Relaxed structures: Sr0.5Ca0.5SnO3/Ba0.5Pb0.5ZrO3 on Sr0.5Pb0.5Hf0.5Sn0.5O3(001)

Each layer is strained to the substrate's lattice, and an alloy is one ordered cell. In a superlattice, the layers' middles were held while the interfaces relaxed.

Bulk Sr0.5Ca0.5SnO3, strained in its (001) plane, started from a⁻a⁻c⁺ tilts (Sr0.5Ca0.5SnO3), relaxed in r2SCAN:
{"group": "P2_1/m", "cell": {"a": 5.769, "b": 7.902, "c": 5.769, "beta": 90.0}, "sites": [["Ca", "2e", 0.0097, 0.25, 0.5415], ["O", "2e", 0.0788, 0.75, 0.044], ["O", "2e", 0.4033, 0.75, 0.5117], ["O", "4f", 0.2078, 0.0507, 0.2914], ["O", "4f", 0.287, 0.0393, 0.7859], ["Sn", "2a", 0, 0, 0], ["Sn", "2d", 0.5, 0, 0.5], ["Sr", "2e", 0.4941, 0.25, 0.0356]]}

Bulk Sr0.5Ca0.5SnO3, strained in its (001) plane, started from a⁻a⁻c⁻ tilts (Sr0.5Ca0.5SnO3), relaxed in r2SCAN:
{"group": "P2/c", "cell": {"a": 5.769, "b": 5.769, "c": 7.906, "beta": 90.01}, "sites": [["Ca", "2e", 0, 0.0187, 0.25], ["O", "2e", 0, 0.3978, 0.75], ["O", "2f", 0.5, 0.085, 0.75], ["O", "4g", 0.2459, 0.2465, 0.0511], ["O", "4g", 0.2464, 0.247, 0.4489], ["Sn", "2c", 0, 0.5, 0], ["Sn", "2d", 0.5, 0, 0], ["Sr", "2f", 0.5, 0.4902, 0.25]]}

A superlattice of the two layers (5 Ba, 6 Ca, 72 O, 6 Pb, 13 Sn, 7 Sr and 11 Zr atoms), relaxed in r2SCAN:
120
Lattice="5.769 0 0 0 5.769 0 0 0 49.1102" pbc="T T T"
Zr 0.002 0.067 0.029
Sn 2.898 2.9 0.032
O 4.122 1.255 0.17
O 4.522 4.123 0.324
O 2.655 2.854 2.119
Pb 5.719 3.099 2.142
O 0.194 5.682 2.143
Ba 2.903 5.731 2.144
O 4.541 4.099 4.04
O 4.12 1.221 4.199
Zr 2.854 2.885 4.244
Zr 0.001 0.032 4.271
O 1.639 4.507 4.335
O 1.293 1.58 4.518
Ba 2.825 0.063 6.392
O 3.156 2.999 6.385
Pb 5.621 3.044 6.394
O 5.611 5.521 6.393
O 1.227 1.658 8.283
Zr 0 0 8.52
O 4.103 1.219 8.52
Zr 2.885 2.885 8.52
O 1.666 4.55 8.519
O 4.542 4.111 8.756
O 0.128 0.241 10.649
Pb 0.126 2.759 10.649
O 2.643 2.757 10.649
Ba 2.944 5.709 10.649
O 4.542 4.111 12.542
Zr 0 0 12.779
O 4.103 1.219 12.779
Zr 2.885 2.885 12.779
O 1.666 4.55 12.78
O 1.227 1.658 13.016
Ba 2.825 0.06 14.909
O 3.126 3.012 14.909
Pb 5.643 3.01 14.909
O 5.641 5.528 14.909
O 1.23 1.651 16.792
Zr 2.875 2.886 17.039
O 1.665 4.549 17.014
Zr 0.002 5.763 17.044
O 4.108 1.224 17.072
O 4.54 4.109 17.273
Pb 0.098 2.749 19.141
O 0.174 0.205 19.17
O 2.599 2.801 19.172
Ba 2.934 5.708 19.173
O 4.56 4.11 20.959
O 4.089 1.204 21.225
Zr 2.922 2.9 21.295
Zr 5.765 5.762 21.305
O 1.246 1.654 21.546
O 1.701 4.582 21.477
Sr 2.863 0.155 23.356
Pb 0.053 2.927 23.38
O 3.228 2.886 23.381
O 5.422 5.676 23.383
O 1.27 1.614 25.049
O 1.694 4.554 25.137
Sn 2.897 2.883 25.404
Sn 0.01 5.733 25.396
O 4.15 1.251 25.667
O 4.567 4.091 25.803
O 0.439 0.245 27.379
Ca 5.722 2.63 27.397
O 2.34 2.936 27.379
Sr 2.915 5.584 27.359
O 4.114 1.235 29.043
O 4.572 4.084 28.955
Sn 2.887 2.887 29.354
Sn 5.767 5.764 29.354
O 1.195 1.684 29.747
O 1.659 4.535 29.66
Sr 2.849 0.206 31.328
O 3.442 2.816 31.331
Ca 0.056 3.122 31.332
O 5.315 5.514 31.33
O 1.199 1.681 32.906
O 1.656 4.534 32.996
Sn 0 0 33.306
Sn 2.885 2.885 33.306
O 4.113 1.235 33.617
O 4.57 4.088 33.707
O 0.455 0.254 35.282
Ca 5.713 2.645 35.282
O 2.326 2.952 35.282
Sr 2.919 5.564 35.282
O 4.113 1.235 36.947
O 4.57 4.088 36.857
Sn 0 0 37.257
Sn 2.885 2.885 37.257
O 1.656 4.534 37.568
O 1.199 1.681 37.658
Sr 2.85 0.205 39.233
O 3.443 2.817 39.233
Ca 0.056 3.124 39.233
O 5.314 5.515 39.233
O 1.199 1.682 40.804
O 1.656 4.534 40.9
Sn 0.001 0.002 41.207
Sn 2.884 2.884 41.209
O 4.113 1.235 41.52
O 4.57 4.089 41.608
O 0.457 0.263 43.181
Ca 5.713 2.65 43.18
O 2.327 2.944 43.185
Sr 2.922 5.56 43.188
O 4.577 4.079 44.753
O 4.105 1.222 44.87
Sn 2.882 2.88 45.164
Sn 0.005 5.766 45.151
O 1.661 4.538 45.461
O 1.197 1.683 45.582
Sr 2.876 0.174 47.145
O 3.424 2.873 47.132
Ca 0.041 3.131 47.139
O 5.377 5.529 47.128
O 1.286 1.644 48.797
O 1.628 4.489 48.905
